Relaxed surfaces of NiAlCs2Mo4O16 (P-1)

Miller indices refer to the conventional cell with roughly a = 10.8 Å, b = 5.4 Å, c = 8.3 Å, alpha = 90.0°, beta = 90.0°, gamma = 120.0°. A slab's termination, or an adsorbate's site, needn't be the most stable one. Unless it was free, the lattice is the bulk crystal's, which may come from another functional.

A (10-1) slab (4 Al, 8 Cs, 16 Mo, 4 Ni and 64 O atoms), relaxed in r2SCAN+U with the first 50 atoms held:
96
Lattice="10.8202 0 0 -0.2041 12.5336 0 0 0 28.5299" pbc="T T F"
O 0.024 0.008 9.834
O 5.434 0.008 9.834
O 2.521 10.258 10.06
O 7.931 10.258 10.06
O 2.22 3.806 10.17
O 7.63 3.806 10.17
O 3.671 7.815 10.803
O 9.081 7.815 10.803
Mo 2.545 9.063 11.309
Mo 7.955 9.063 11.309
Cs 2.762 0.576 11.482
Cs 8.173 0.576 11.482
O 4.471 5.213 11.47
O 9.881 5.213 11.47
Ni -0.045 6.842 11.482
Ni 5.365 6.842 11.482
O 0.85 8.471 11.494
O 6.26 8.471 11.494
Mo 2.776 4.622 11.656
Mo 8.186 4.622 11.656
O 1.65 5.87 12.161
O 7.06 5.87 12.161
O 3.101 9.879 12.795
O 8.511 9.879 12.795
O 2.8 3.427 12.905
O 8.21 3.427 12.905
O 0.091 1.143 13.131
O 5.501 1.143 13.131
O 4.834 7.086 13.274
O 10.244 7.086 13.274
O 1.196 11.336 13.967
O 6.606 11.336 13.967
Mo -0.042 12.53 14.417
Mo 5.368 12.53 14.417
O 3.765 11.783 14.541
O 9.175 11.783 14.541
Cs 0.035 3.997 14.576
Cs 5.445 3.997 14.576
O 1.511 8.745 14.612
O 6.922 8.745 14.612
Al 2.638 10.264 14.576
Al 8.048 10.264 14.576
Mo -0.092 7.997 14.735
Mo 5.318 7.997 14.735
O 4.08 9.191 15.186
O 9.49 9.191 15.186
O 0.647 0.908 15.879
O 6.057 0.908 15.879
O -0.021 6.85 16.022
O 5.389 6.85 16.022
O 5.266 6.848 6.991
O 10.676 6.848 6.992
O 4.956 12.487 7.084
O 10.367 12.487 7.084
O 1.455 4.604 7.674
O 6.865 4.603 7.674
O 1.381 2.052 8.231
O 6.791 2.052 8.231
Mo 0.075 5.635 8.169
Mo 5.485 5.635 8.169
O 3.994 4.662 8.266
O 9.404 4.662 8.267
Mo 5.323 1.025 8.415
Mo 10.734 1.025 8.415
Cs 5.194 9.711 8.396
Cs 10.604 9.71 8.396
Al 2.606 3.393 8.464
Al 8.016 3.393 8.464
O 3.882 2.107 8.586
O 9.292 2.106 8.585
O 0.461 6.533 9.688
O 5.871 6.533 9.688
O 2.641 4.223 16.261
O 8.051 4.223 16.261
O 2.186 10.647 16.359
O 7.595 10.647 16.359
O 3.971 1.995 17.509
O 9.381 1.997 17.514
Mo 2.713 3.273 17.718
Mo 8.122 3.275 17.719
Cs 2.698 7.217 17.673
Cs 8.108 7.218 17.67
Ni 0.128 1.044 17.781
Ni 5.538 1.045 17.781
Mo 2.621 11.389 17.914
Mo 8.031 11.39 17.913
O 4.305 12.025 17.857
O 9.715 12.024 17.855
O 1.05 2.609 18.068
O 6.459 2.611 18.068
O 1.608 0.079 18.4
O 7.018 0.081 18.398
O 3.099 4.393 18.959
O 8.506 4.396 18.96
O 2.615 10.104 19.042
O 8.025 10.107 19.042

A (10-1) slab (4 Al, 8 Cs, 16 Mo, 4 Ni and 64 O atoms), relaxed in r2SCAN+U with the first 28 atoms held:
96
Lattice="10.8202 0 0 -0.2041 12.5336 0 0 0 28.5299" pbc="T T F"
O 5.266 6.848 6.99
O 10.676 6.848 6.99
O 4.956 12.487 7.082
O 10.367 12.487 7.082
O 1.455 4.604 7.672
O 6.865 4.603 7.672
O 1.381 2.052 8.229
O 6.791 2.052 8.229
Mo 0.075 5.635 8.167
Mo 5.485 5.635 8.167
O 3.994 4.662 8.265
O 9.404 4.662 8.265
Mo 5.323 1.025 8.413
Mo 10.734 1.025 8.413
Cs 5.194 9.711 8.394
Cs 10.604 9.71 8.395
Al 2.606 3.393 8.462
Al 8.016 3.393 8.462
O 3.882 2.107 8.584
O 9.292 2.106 8.583
O 0.461 6.533 9.686
O 5.871 6.533 9.686
O 0.024 0.008 9.832
O 5.434 0.008 9.832
O 2.521 10.258 10.058
O 7.931 10.258 10.058
O 2.22 3.806 10.168
O 7.63 3.806 10.168
O 3.638 7.782 10.767
O 9.048 7.782 10.768
Mo 2.52 9.035 11.283
Mo 7.93 9.035 11.283
Cs 2.736 0.583 11.374
Cs 8.146 0.583 11.374
O 0.817 8.461 11.435
O 6.228 8.461 11.435
O 4.452 5.197 11.515
O 9.862 5.197 11.515
Ni -0.068 6.827 11.465
Ni 5.343 6.827 11.465
Mo 2.755 4.622 11.677
Mo 8.165 4.622 11.677
O 1.634 5.874 12.177
O 7.044 5.874 12.177
O 3.077 9.807 12.784
O 8.488 9.808 12.784
O 2.763 3.424 12.916
O 8.173 3.424 12.916
O 0.053 1.212 13.043
O 5.464 1.212 13.043
O 4.819 7.119 13.267
O 10.229 7.119 13.267
O 1.221 11.409 13.868
O 6.632 11.409 13.868
Mo 0.151 0.046 14.311
Mo 5.561 0.046 14.311
O 3.781 11.771 14.434
O 9.191 11.771 14.435
Al 2.606 10.321 14.523
Al 8.016 10.321 14.524
Cs 0.023 3.97 14.612
Cs 5.433 3.97 14.612
O 1.413 8.837 14.621
O 6.823 8.837 14.621
Mo 5.254 8.033 14.739
Mo 10.664 8.033 14.74
O 3.98 9.183 15.199
O 9.39 9.183 15.199
O 0.538 0.937 15.794
O 5.947 0.937 15.794
O -0.05 6.894 16.044
O 5.36 6.894 16.044
O 2.647 4.328 16.242
O 8.057 4.327 16.242
O 2.157 10.786 16.29
O 7.566 10.785 16.291
O 3.899 2.036 17.447
O 9.309 2.035 17.447
Ni 0.071 1.112 17.714
Ni 5.481 1.112 17.714
Mo 2.665 3.337 17.671
Mo 8.075 3.337 17.671
Cs 2.66 7.272 17.66
Cs 8.07 7.272 17.661
O 0.974 2.701 17.933
O 6.384 2.701 17.933
Mo 2.574 11.482 17.866
Mo 7.984 11.482 17.866
O 4.272 12.085 17.853
O 9.683 12.084 17.852
O 1.57 0.189 18.338
O 6.98 0.188 18.338
O 3.038 4.411 18.955
O 8.448 4.41 18.954
O 2.525 10.181 18.973
O 7.935 10.181 18.973

A (10-1) slab (4 Al, 8 Cs, 16 Mo, 4 Ni and 64 O atoms), relaxed in r2SCAN+U with the first 28 atoms held:
96
Lattice="10.8202 0 0 -0.2041 12.5336 0 0 0 28.5299" pbc="T T F"
O 2.615 10.104 6.99
O 8.025 10.107 6.99
O 3.099 4.393 7.073
O 8.506 4.396 7.072
O 1.608 0.079 7.632
O 7.018 0.081 7.633
O 1.05 2.609 7.963
O 6.459 2.611 7.964
Mo 2.621 11.389 8.118
Mo 8.031 11.39 8.118
O 4.305 12.025 8.175
O 9.715 12.024 8.177
Ni 0.128 1.044 8.251
Ni 5.538 1.045 8.251
Mo 2.713 3.273 8.314
Mo 8.122 3.275 8.313
Cs 2.698 7.217 8.358
Cs 8.108 7.218 8.362
O 3.971 1.995 8.523
O 9.381 1.997 8.518
O 2.186 10.647 9.672
O 7.595 10.647 9.672
O 2.641 4.223 9.77
O 8.051 4.223 9.771
O -0.021 6.85 10.01
O 5.389 6.85 10.01
O 0.647 0.908 10.153
O 6.057 0.908 10.153
O 4.07 9.183 10.846
O 9.48 9.183 10.846
Mo -0.092 8.006 11.298
Mo 5.318 8.006 11.298
Cs 0.048 3.933 11.374
Cs 5.458 3.933 11.374
O 1.504 8.763 11.422
O 6.914 8.763 11.422
Al 2.656 10.29 11.473
Al 8.066 10.29 11.473
O 3.808 11.769 11.491
O 9.218 11.769 11.491
Mo 0.196 0.017 11.623
Mo 5.606 0.017 11.623
O 1.241 11.36 12.078
O 6.651 11.36 12.078
O 4.831 7.094 12.753
O 10.242 7.094 12.753
O 0.105 1.175 12.899
O 5.515 1.175 12.899
O 2.807 3.399 13.025
O 8.217 3.399 13.025
O 3.101 9.857 13.259
O 8.511 9.857 13.259
O 1.66 5.832 13.801
O 7.07 5.832 13.801
Mo 2.79 4.58 14.279
Mo 8.2 4.58 14.279
O 4.479 5.163 14.464
O 9.89 5.163 14.464
Ni -0.041 6.797 14.523
Ni 5.369 6.797 14.523
O 0.853 8.431 14.547
O 6.264 8.431 14.547
Cs 2.803 0.557 14.633
Cs 8.213 0.557 14.633
Mo 2.545 9.02 14.734
Mo 7.956 9.02 14.734
O 3.665 7.756 15.211
O 9.075 7.756 15.211
O 2.272 3.722 15.771
O 7.682 3.722 15.771
O 2.527 10.18 16.024
O 7.937 10.18 16.024
O 0.118 0.146 16.228
O 5.528 0.146 16.228
O 0.484 6.494 16.284
O 5.894 6.494 16.284
O 4.034 2.271 17.467
O 9.444 2.27 17.468
Al 2.65 3.451 17.52
Al 8.06 3.451 17.52
Mo 0.009 1.127 17.666
Mo 5.419 1.128 17.666
O 3.917 4.814 17.745
O 9.327 4.814 17.745
Cs 5.212 9.792 17.657
Cs 10.622 9.792 17.657
Mo 0.064 5.681 17.829
Mo 5.474 5.681 17.829
O 1.544 2.046 17.872
O 6.954 2.046 17.871
O 1.397 4.585 18.286
O 6.807 4.585 18.286
O 5.182 0.035 18.969
O 10.592 0.034 18.969
O -0.066 6.929 18.987
O 5.344 6.929 18.987

A (10-1) slab with H added as an adsorbate (4 Al, 8 Cs, 1 H, 16 Mo, 4 Ni and 64 O atoms, net moment 1 μB), relaxed in r2SCAN+U with the first 28 atoms held:
97
Lattice="10.8202 0 0 -0.2041 12.5336 0 0 0 28.5299" pbc="T T F"
O 5.266 6.848 6.99
O 10.676 6.848 6.99
O 4.956 12.487 7.082
O 10.367 12.487 7.082
O 1.455 4.604 7.672
O 6.865 4.603 7.672
O 1.381 2.052 8.229
O 6.791 2.052 8.229
Mo 0.075 5.635 8.167
Mo 5.485 5.635 8.167
O 3.994 4.662 8.265
O 9.404 4.662 8.265
Mo 5.323 1.025 8.413
Mo 10.734 1.025 8.413
Cs 5.194 9.711 8.394
Cs 10.604 9.71 8.395
Al 2.606 3.393 8.462
Al 8.016 3.393 8.462
O 3.882 2.107 8.584
O 9.292 2.106 8.583
O 0.461 6.533 9.686
O 5.871 6.533 9.686
O 0.024 0.008 9.832
O 5.434 0.008 9.832
O 2.521 10.258 10.058
O 7.931 10.258 10.058
O 2.22 3.806 10.168
O 7.63 3.806 10.168
O 3.643 7.792 10.776
O 9.052 7.791 10.786
Mo 2.522 9.043 11.291
Mo 7.937 9.048 11.297
Cs 2.73 0.567 11.407
Cs 8.152 0.566 11.397
O 0.821 8.461 11.439
O 6.238 8.46 11.448
O 4.458 5.186 11.499
O 9.87 5.193 11.511
Ni -0.063 6.827 11.465
Ni 5.345 6.823 11.458
Mo 2.762 4.619 11.675
Mo 8.173 4.62 11.672
O 1.645 5.874 12.174
O 7.05 5.867 12.179
O 3.064 9.828 12.792
O 8.496 9.844 12.789
O 2.768 3.428 12.923
O 8.185 3.419 12.909
O 0.048 1.184 13.113
O 5.46 1.184 13.069
O 4.807 7.091 13.246
O 10.236 7.104 13.267
O 1.206 11.381 13.944
O 6.624 11.39 13.904
Mo 5.559 0.031 14.35
Mo 0.149 0.029 14.393
O 3.775 11.765 14.481
O 9.182 11.765 14.533
Cs -0.01 3.955 14.556
Cs 5.496 3.952 14.555
O 1.446 8.784 14.625
O 6.865 8.773 14.571
Al 2.613 10.301 14.562
Al 8.017 10.302 14.554
Mo 5.282 8.001 14.709
Mo 10.682 8.007 14.743
O 4.029 9.167 15.174
O 9.418 9.166 15.197
O 5.955 0.95 15.815
O 0.565 0.938 15.86
O -0.039 6.857 16.04
O 5.371 6.857 16.013
O 8.056 4.233 16.208
O 2.647 4.281 16.332
O 2.191 10.671 16.341
O 7.488 10.664 16.308
O 3.914 2.01 17.523
O 9.342 2.103 17.63
Cs 8.043 7.262 17.642
Cs 2.7 7.388 17.586
Mo 8.067 3.338 17.707
Ni 0.089 0.924 17.773
Ni 5.534 1.068 17.754
Mo 2.809 3.372 17.784
O 4.362 12.025 17.819
Mo 7.895 11.331 17.912
Mo 2.687 11.352 17.915
O 9.579 11.857 17.916
O 6.383 2.675 18.011
O 1.058 2.729 18.288
O 1.701 0.01 18.44
O 7.005 0.162 18.384
H 0.337 3.331 18.522
O 8.471 4.492 18.928
O 3.355 4.478 18.956
O 2.719 10.031 19.011
O 7.755 10.028 19.019

A (10-1) slab with H added as an adsorbate (4 Al, 8 Cs, 1 H, 16 Mo, 4 Ni and 64 O atoms, net moment 1 μB), relaxed in r2SCAN+U with the first 28 atoms held:
97
Lattice="10.8202 0 0 -0.2041 12.5336 0 0 0 28.5299" pbc="T T F"
O 5.266 6.848 6.99
O 10.676 6.848 6.99
O 4.956 12.487 7.082
O 10.367 12.487 7.082
O 1.455 4.604 7.672
O 6.865 4.603 7.672
O 1.381 2.052 8.229
O 6.791 2.052 8.229
Mo 0.075 5.635 8.167
Mo 5.485 5.635 8.167
O 3.994 4.662 8.265
O 9.404 4.662 8.265
Mo 5.323 1.025 8.413
Mo 10.734 1.025 8.413
Cs 5.194 9.711 8.394
Cs 10.604 9.71 8.395
Al 2.606 3.393 8.462
Al 8.016 3.393 8.462
O 3.882 2.107 8.584
O 9.292 2.106 8.583
O 0.461 6.533 9.686
O 5.871 6.533 9.686
O 0.024 0.008 9.832
O 5.434 0.008 9.832
O 2.521 10.258 10.058
O 7.931 10.258 10.058
O 2.22 3.806 10.168
O 7.63 3.806 10.168
O 3.637 7.786 10.762
O 9.049 7.792 10.786
Mo 2.522 9.037 11.286
Mo 7.934 9.049 11.298
Cs 2.736 0.568 11.395
Cs 8.145 0.57 11.392
O 0.819 8.46 11.438
O 6.236 8.46 11.446
O 4.455 5.187 11.501
O 9.869 5.193 11.51
Ni -0.065 6.827 11.464
Ni 5.344 6.823 11.458
Mo 2.758 4.621 11.676
Mo 8.172 4.62 11.673
O 1.643 5.878 12.174
O 7.05 5.866 12.178
O 3.079 9.805 12.79
O 8.496 9.848 12.788
O 2.761 3.431 12.925
O 8.184 3.419 12.91
O 0.038 1.174 13.087
O 5.455 1.201 13.073
O 4.803 7.096 13.245
O 10.233 7.103 13.265
O 1.224 11.377 13.895
O 6.646 11.427 13.908
Mo 0.168 0.017 14.364
Mo 5.561 0.048 14.353
Cs 5.477 3.968 14.54
Al 2.616 10.3 14.55
O 9.209 11.748 14.543
O 3.789 11.756 14.466
Cs -0.014 3.936 14.565
O 1.433 8.796 14.625
O 6.847 8.797 14.555
Al 8.019 10.309 14.553
Mo 5.276 8.009 14.708
Mo 10.676 8.005 14.742
O 9.402 9.15 15.201
O 4.014 9.162 15.186
O 0.619 0.923 15.822
O 5.926 0.97 15.827
O -0.033 6.85 16.037
O 5.385 6.866 16.011
O 8 4.277 16.209
O 2.666 4.276 16.337
O 2.179 10.702 16.321
O 7.48 10.67 16.304
O 9.296 2.031 17.407
O 3.901 2.026 17.59
Cs 2.699 7.391 17.583
Ni 0.066 0.909 17.712
Mo 8.079 3.299 17.653
Cs 8.064 7.219 17.652
Ni 5.525 1.072 17.774
Mo 2.767 3.372 17.797
O 4.343 12.033 17.827
Mo 7.885 11.319 17.913
Mo 2.665 11.368 17.905
O 9.572 11.837 17.924
O 6.399 2.667 18.034
O 0.985 2.737 18.221
O 1.682 0.027 18.433
O 6.992 0.146 18.393
H 0.279 3.341 18.497
O 8.63 4.365 18.9
O 3.252 4.483 18.992
O 2.686 10.038 18.991
O 7.738 10.006 19.007

A (10-1) slab with H added as an adsorbate (4 Al, 8 Cs, 1 H, 16 Mo, 4 Ni and 64 O atoms, net moment 1 μB), relaxed in r2SCAN+U with the first 28 atoms held:
97
Lattice="10.8202 0 0 -0.2041 12.5336 0 0 0 28.5299" pbc="T T F"
O 2.615 10.104 6.99
O 8.025 10.107 6.99
O 3.099 4.393 7.073
O 8.506 4.396 7.072
O 1.608 0.079 7.632
O 7.018 0.081 7.633
O 1.05 2.609 7.963
O 6.459 2.611 7.964
Mo 2.621 11.389 8.118
Mo 8.031 11.39 8.118
O 4.305 12.025 8.175
O 9.715 12.024 8.177
Ni 0.128 1.044 8.251
Ni 5.538 1.045 8.251
Mo 2.713 3.273 8.314
Mo 8.122 3.275 8.313
Cs 2.698 7.217 8.358
Cs 8.108 7.218 8.362
O 3.971 1.995 8.523
O 9.381 1.997 8.518
O 2.186 10.647 9.672
O 7.595 10.647 9.672
O 2.641 4.223 9.77
O 8.051 4.223 9.771
O -0.021 6.85 10.01
O 5.389 6.85 10.01
O 0.647 0.908 10.153
O 6.057 0.908 10.153
O 4.073 9.204 10.855
O 9.499 9.192 10.877
Mo -0.081 8.001 11.305
Mo 5.337 8.022 11.291
Cs 0.057 3.922 11.357
Cs 5.408 3.973 11.415
O 1.512 8.753 11.429
O 6.952 8.771 11.439
Al 2.674 10.29 11.473
Al 8.051 10.287 11.455
O 3.812 11.784 11.506
O 9.221 11.752 11.497
Mo 0.197 0.006 11.618
Mo 5.614 0.024 11.63
O 1.243 11.353 12.075
O 6.665 11.367 12.095
O 4.92 7.145 12.744
O 10.227 7.1 12.77
O 0.094 1.153 12.904
O 5.531 1.186 12.9
O 8.173 3.468 12.976
O 2.72 3.266 13.068
O 3.101 9.87 13.276
O 8.535 9.865 13.307
O 1.695 5.806 13.735
O 7.125 5.848 14.114
Mo 2.742 4.483 14.295
Mo 8.269 4.537 14.324
O 9.958 5.132 14.45
O 4.409 5.015 14.458
Ni 0.077 6.746 14.472
O 0.848 8.436 14.51
Cs 2.763 0.546 14.646
Cs 8.229 0.617 14.601
Ni 5.348 6.762 14.655
O 6.343 8.626 14.749
Mo 2.544 9.021 14.739
Mo 7.989 9.139 14.815
O 3.672 7.775 15.228
O 9.086 7.687 15.43
O 7.909 3.559 15.786
O 2.214 3.703 15.843
H 8.616 7.018 15.953
O 2.494 10.179 16.035
O 5.548 0.007 16.128
O 8.087 10.324 16.054
O 0.664 6.491 16.207
O 10.807 0.427 16.494
O 5.842 6.457 16.574
O 4.058 2.196 17.242
Mo 5.452 1.074 17.507
O 9.336 4.974 17.515
O 7.008 1.973 17.647
Al 2.705 3.421 17.56
Al 8.125 3.447 17.591
Mo 0.122 5.728 17.745
Cs 5.146 9.718 17.727
Cs -0.053 9.938 17.847
Mo 0.054 1.257 18.022
O 3.97 4.67 17.992
O 9.519 2.46 18.135
Mo 5.516 5.588 18.076
O 1.662 2.064 18.16
O 1.381 4.596 18.268
O 6.91 4.492 18.424
O 5.207 0.049 18.868
O -0.026 7.011 18.872
O 10.742 0.038 19.226
O 5.394 6.792 19.282

A (10-1) slab with H added as an adsorbate (4 Al, 8 Cs, 1 H, 16 Mo, 4 Ni and 64 O atoms, net moment 1 μB), relaxed in r2SCAN+U with the first 28 atoms held:
97
Lattice="10.8202 0 0 -0.2041 12.5336 0 0 0 28.5299" pbc="T T F"
O 2.615 10.104 6.99
O 8.025 10.107 6.99
O 3.099 4.393 7.073
O 8.506 4.396 7.072
O 1.608 0.079 7.632
O 7.018 0.081 7.633
O 1.05 2.609 7.963
O 6.459 2.611 7.964
Mo 2.621 11.389 8.118
Mo 8.031 11.39 8.118
O 4.305 12.025 8.175
O 9.715 12.024 8.177
Ni 0.128 1.044 8.251
Ni 5.538 1.045 8.251
Mo 2.713 3.273 8.314
Mo 8.122 3.275 8.313
Cs 2.698 7.217 8.358
Cs 8.108 7.218 8.362
O 3.971 1.995 8.523
O 9.381 1.997 8.518
O 2.186 10.647 9.672
O 7.595 10.647 9.672
O 2.641 4.223 9.77
O 8.051 4.223 9.771
O -0.021 6.85 10.01
O 5.389 6.85 10.01
O 0.647 0.908 10.153
O 6.057 0.908 10.153
O 9.505 9.225 10.846
O 4.118 9.206 10.856
Cs 5.367 3.903 11.307
Mo -0.063 8.03 11.284
Mo 5.351 8.013 11.296
O 1.559 8.753 11.4
O 6.96 8.752 11.435
Al 8.09 10.3 11.434
Cs 0.028 3.976 11.457
Al 2.658 10.273 11.477
O 3.82 11.752 11.501
O 9.218 11.793 11.489
Mo 0.206 0.022 11.627
Mo 5.415 12.53 11.618
O 6.67 11.34 12.083
O 1.249 11.358 12.084
O 4.867 7.117 12.758
O 10.325 7.199 12.765
O 5.525 1.136 12.907
O 0.107 1.18 12.901
O 2.784 3.261 13.011
O 7.893 3.383 13.067
O 3.113 9.832 13.282
O 8.602 9.902 13.27
O 7.017 6.004 13.879
O 1.697 5.668 13.988
Mo 2.865 4.392 14.315
Mo 8.024 4.565 14.312
O 4.536 4.983 14.389
O 9.703 5.042 14.362
Ni 5.414 6.78 14.512
O 6.333 8.731 14.548
Cs 2.857 0.464 14.639
Cs 8.176 0.647 14.606
Ni 0.065 6.663 14.614
Mo 7.991 9.162 14.741
O 1.072 8.402 14.821
Mo 2.737 8.965 14.796
O 3.869 7.621 15.17
O 9.073 7.702 15.369
O 2.487 3.47 15.821
O 7.629 3.782 15.884
H 8.618 7.088 15.962
O 8.041 10.324 16.005
O 2.857 10.103 16.103
O -0.062 12.519 16.111
O 6.052 6.585 16.246
O 5.495 0.395 16.495
O 0.306 6.191 16.541
O 9.399 2.16 17.168
Mo 10.796 1.044 17.49
O 3.97 4.83 17.535
Al 2.707 3.363 17.608
Al 8.101 3.413 17.615
O 1.512 1.947 17.71
Cs 0.086 9.718 17.735
Mo 5.486 5.723 17.751
Cs 5.357 9.855 17.844
Mo 5.485 1.197 18.039
O 4.058 2.309 18.134
Mo 0.122 5.487 18.136
O 7.041 2.097 18.234
O 9.394 4.556 18.19
O 6.807 4.657 18.255
O 1.551 4.445 18.49
O 10.515 0.006 18.833
O 5.268 6.952 18.923
O 0.042 6.804 19.227
O 5.173 12.49 19.222

A (10-1) slab with H added as an adsorbate (4 Al, 8 Cs, 1 H, 16 Mo, 4 Ni and 64 O atoms, net moment 1 μB), relaxed in r2SCAN+U with the first 28 atoms held:
97
Lattice="10.8202 0 0 -0.2041 12.5336 0 0 0 28.5299" pbc="T T F"
O 5.266 6.848 6.99
O 10.676 6.848 6.99
O 4.956 12.487 7.082
O 10.367 12.487 7.082
O 1.455 4.604 7.672
O 6.865 4.603 7.672
O 1.381 2.052 8.229
O 6.791 2.052 8.229
Mo 0.075 5.635 8.167
Mo 5.485 5.635 8.167
O 3.994 4.662 8.265
O 9.404 4.662 8.265
Mo 5.323 1.025 8.413
Mo 10.734 1.025 8.413
Cs 5.194 9.711 8.394
Cs 10.604 9.71 8.395
Al 2.606 3.393 8.462
Al 8.016 3.393 8.462
O 3.882 2.107 8.584
O 9.292 2.106 8.583
O 0.461 6.533 9.686
O 5.871 6.533 9.686
O 0.024 0.008 9.832
O 5.434 0.008 9.832
O 2.521 10.258 10.058
O 7.931 10.258 10.058
O 2.22 3.806 10.168
O 7.63 3.806 10.168
O 3.63 7.772 10.743
O 9.042 7.78 10.761
Mo 2.521 9.025 11.273
Mo 7.926 9.032 11.281
Cs 2.731 0.594 11.364
Cs 8.14 0.59 11.384
O 0.817 8.458 11.432
O 6.22 8.463 11.43
O 4.459 5.194 11.509
O 9.859 5.194 11.513
Ni -0.07 6.824 11.46
Ni 5.34 6.826 11.461
Mo 2.762 4.62 11.677
Mo 8.16 4.624 11.678
O 1.639 5.872 12.175
O 7.043 5.88 12.177
O 3.095 9.777 12.781
O 8.485 9.795 12.786
O 2.771 3.42 12.912
O 8.166 3.423 12.913
O 0.059 1.197 13.058
O 5.424 1.212 13.069
O 4.8 7.123 13.26
O 10.229 7.119 13.256
O 6.64 11.417 13.841
O 1.238 11.388 13.859
Mo 0.164 0.02 14.315
Mo 5.554 0.027 14.316
O 9.208 11.743 14.444
Al 2.61 10.295 14.502
Al 8.002 10.317 14.526
O 3.784 11.727 14.471
Cs 0.028 3.962 14.571
O 1.398 8.85 14.64
O 6.792 8.844 14.609
Cs 5.442 3.946 14.7
Mo 5.233 8.026 14.737
Mo 10.654 8.025 14.735
O 3.95 9.163 15.231
O 9.366 9.154 15.205
O 0.585 0.874 15.808
O 5.928 0.88 15.813
O -0.047 6.879 16.028
O 5.36 6.879 16.031
O 2.587 4.326 16.23
O 8.168 4.421 16.186
O 2.132 10.807 16.327
O 7.539 10.779 16.276
O 9.272 1.97 17.306
O 3.802 2.075 17.534
Mo 8.197 3.419 17.617
Cs 2.627 7.131 17.604
Cs 8.107 7.224 17.639
Ni 0.008 1.098 17.692
Ni 5.541 1.214 17.713
Mo 2.563 3.35 17.679
O 0.864 2.699 17.927
O 6.529 2.872 17.916
Mo 2.415 11.401 17.946
Mo 8.004 11.392 17.882
O 9.688 12.037 17.858
O 4.228 11.976 18.14
O 6.976 0.008 18.439
O 1.517 0.163 18.394
H 4.93 11.465 18.571
O 8.697 4.453 18.899
O 7.979 10.028 18.925
O 2.908 4.445 18.96
O 2.224 10.079 18.994

A (10-1) slab with H added as an adsorbate (4 Al, 8 Cs, 1 H, 16 Mo, 4 Ni and 64 O atoms, net moment 1 μB), relaxed in r2SCAN+U with the first 28 atoms held:
97
Lattice="10.8202 0 0 -0.2041 12.5336 0 0 0 28.5299" pbc="T T F"
O 5.266 6.848 6.99
O 10.676 6.848 6.99
O 4.956 12.487 7.082
O 10.367 12.487 7.082
O 1.455 4.604 7.672
O 6.865 4.603 7.672
O 1.381 2.052 8.229
O 6.791 2.052 8.229
Mo 0.075 5.635 8.167
Mo 5.485 5.635 8.167
O 3.994 4.662 8.265
O 9.404 4.662 8.265
Mo 5.323 1.025 8.413
Mo 10.734 1.025 8.413
Cs 5.194 9.711 8.394
Cs 10.604 9.71 8.395
Al 2.606 3.393 8.462
Al 8.016 3.393 8.462
O 3.882 2.107 8.584
O 9.292 2.106 8.583
O 0.461 6.533 9.686
O 5.871 6.533 9.686
O 0.024 0.008 9.832
O 5.434 0.008 9.832
O 2.521 10.258 10.058
O 7.931 10.258 10.058
O 2.22 3.806 10.168
O 7.63 3.806 10.168
O 3.637 7.783 10.768
O 9.048 7.783 10.767
Mo 2.52 9.037 11.286
Mo 7.933 9.038 11.286
Cs 2.734 0.574 11.381
Cs 8.148 0.576 11.378
O 0.817 8.461 11.438
O 6.23 8.462 11.44
O 4.455 5.19 11.506
O 9.865 5.194 11.51
Ni -0.068 6.827 11.463
Ni 5.343 6.825 11.459
Mo 2.758 4.623 11.673
Mo 8.17 4.62 11.678
O 1.639 5.876 12.176
O 7.051 5.875 12.175
O 3.072 9.816 12.786
O 8.491 9.818 12.783
O 2.767 3.426 12.915
O 8.178 3.431 12.929
O 0.056 1.19 13.04
O 5.469 1.194 13.042
O 4.814 7.107 13.251
O 10.226 7.115 13.263
O 1.188 11.368 13.886
O 6.598 11.367 13.869
Mo 0.133 0.027 14.315
Mo 5.551 0.029 14.312
O 3.756 11.785 14.439
O 9.154 11.787 14.448
Al 2.6 10.313 14.539
Al 8.009 10.319 14.534
Cs 0.099 3.956 14.615
Cs 5.4 3.961 14.58
O 1.444 8.787 14.621
O 6.862 8.79 14.606
Mo 5.272 8.023 14.715
Mo 10.674 8.027 14.733
O 4.022 9.192 15.174
O 9.42 9.202 15.187
O 0.525 0.928 15.784
O 5.974 0.926 15.784
O -0.079 6.887 16.042
O 5.369 6.883 16.021
O 2.683 4.328 16.246
O 2.165 10.729 16.299
O 7.52 10.72 16.302
O 8.069 4.453 16.402
O 3.892 1.962 17.408
O 9.235 2.175 17.522
Cs 2.687 7.235 17.604
Cs 8.006 7.51 17.557
Ni 0.16 1.044 17.71
Ni 5.469 1.068 17.695
Mo 2.74 3.347 17.693
Mo 8.023 3.379 17.742
O 6.373 2.732 17.845
O 4.353 12.012 17.836
Mo 2.657 11.359 17.893
Mo 7.907 11.43 17.894
O 9.562 12.025 17.898
O 1.089 2.753 18.03
O 1.673 0.002 18.445
O 6.977 0.229 18.364
O 3.219 4.42 18.956
O 2.674 10.011 18.956
O 7.817 10.133 19.018
O 8.399 4.429 19.267
H 9.249 4.375 19.718
